Relaxed structures: LaOI on HgI2

In the stack, the two sheets are strained by up to about 3% to share a cell.

The stack (Hg8I34La18O18), relaxed in r2SCAN+rVV10:
78
Lattice="12.3724 0 0 0 12.3724 0 0 0 27.5499" pbc="T T F"
I 4.638 1.55 6.997
I 10.826 1.547 7.011
I 1.545 4.641 7.014
I 7.734 4.64 7.011
I 4.64 7.73 7.006
I 10.827 7.731 7.015
I 1.544 10.826 7.005
I 7.736 10.823 6.999
Hg 6.188 0.003 8.783
Hg 3.101 3.087 8.796
Hg 9.282 3.096 8.801
Hg 0 6.185 8.806
Hg 6.183 6.188 8.799
Hg 3.087 9.274 8.793
Hg 9.273 9.286 8.798
Hg 0.001 12.368 8.798
I 1.556 1.54 10.585
I 7.722 1.537 10.574
I 4.641 4.633 10.591
I 10.824 4.636 10.613
I 1.553 7.739 10.601
I 7.727 7.74 10.591
I 4.644 10.832 10.554
I 10.823 10.828 10.594
I 4.434 2.228 14.341
I 8.553 10.48 14.343
I 0.299 2.237 14.377
I 8.57 2.242 14.385
I 8.562 6.346 14.37
I 0.306 6.351 14.357
I 4.435 6.367 14.361
I 0.32 10.481 14.356
I 4.429 10.473 14.41
La 2.371 0.17 16.267
La 6.496 0.171 16.267
La 10.621 0.17 16.265
La 2.372 4.294 16.266
La 6.497 4.295 16.266
La 10.62 4.295 16.267
La 2.372 8.417 16.268
La 6.497 8.418 16.266
La 10.62 8.418 16.263
O 0.309 0.17 17.465
O 4.434 0.172 17.463
O 8.56 0.169 17.461
O 2.374 2.233 17.463
O 6.494 2.231 17.463
O 10.621 2.232 17.468
O 0.311 4.296 17.465
O 4.434 4.294 17.46
O 8.557 4.295 17.465
O 2.372 6.355 17.462
O 6.496 6.357 17.465
O 10.621 6.358 17.463
O 0.308 8.417 17.462
O 4.435 8.417 17.468
O 8.56 8.419 17.461
O 2.37 10.481 17.465
O 6.498 10.482 17.464
O 10.62 10.48 17.459
La 0.31 2.234 18.661
La 4.433 2.233 18.662
La 8.559 2.231 18.661
La 0.309 6.357 18.661
La 4.434 6.357 18.661
La 8.559 6.356 18.661
La 0.309 10.48 18.661
La 4.435 10.481 18.66
La 8.559 10.48 18.66
I 2.372 0.169 20.562
I 6.497 0.169 20.562
I 10.62 0.169 20.563
I 2.372 4.294 20.562
I 6.496 4.294 20.562
I 10.619 4.294 20.562
I 2.372 8.418 20.563
I 6.497 8.419 20.563
I 10.62 8.418 20.562
